Relaxed crystal structures

AgGa3As2Se2 (P-4m2), relaxed in HSE06:
{"group": "P-4m2", "cell": {"a": 4.005, "c": 12.012}, "sites": [["Ag", "1a", 0, 0, 0], ["Ga", "1d", 0, 0, 0.5], ["Ga", "2f", 0.5, 0.5, 0.2638], ["As", "2g", 0, 0.5, 0.3815], ["Se", "2g", 0, 0.5, 0.8542]]}

CuGa2AsSe2 (I-4m2), relaxed in HSE06:
{"group": "I-4m2", "cell": {"a": 3.971, "c": 17.062}, "sites": [["Cu", "2a", 0, 0, 0], ["Ga", "4e", 0, 0, 0.3333], ["As", "2c", 0, 0.5, 0.25], ["Se", "4f", 0, 0.5, 0.5821]]}
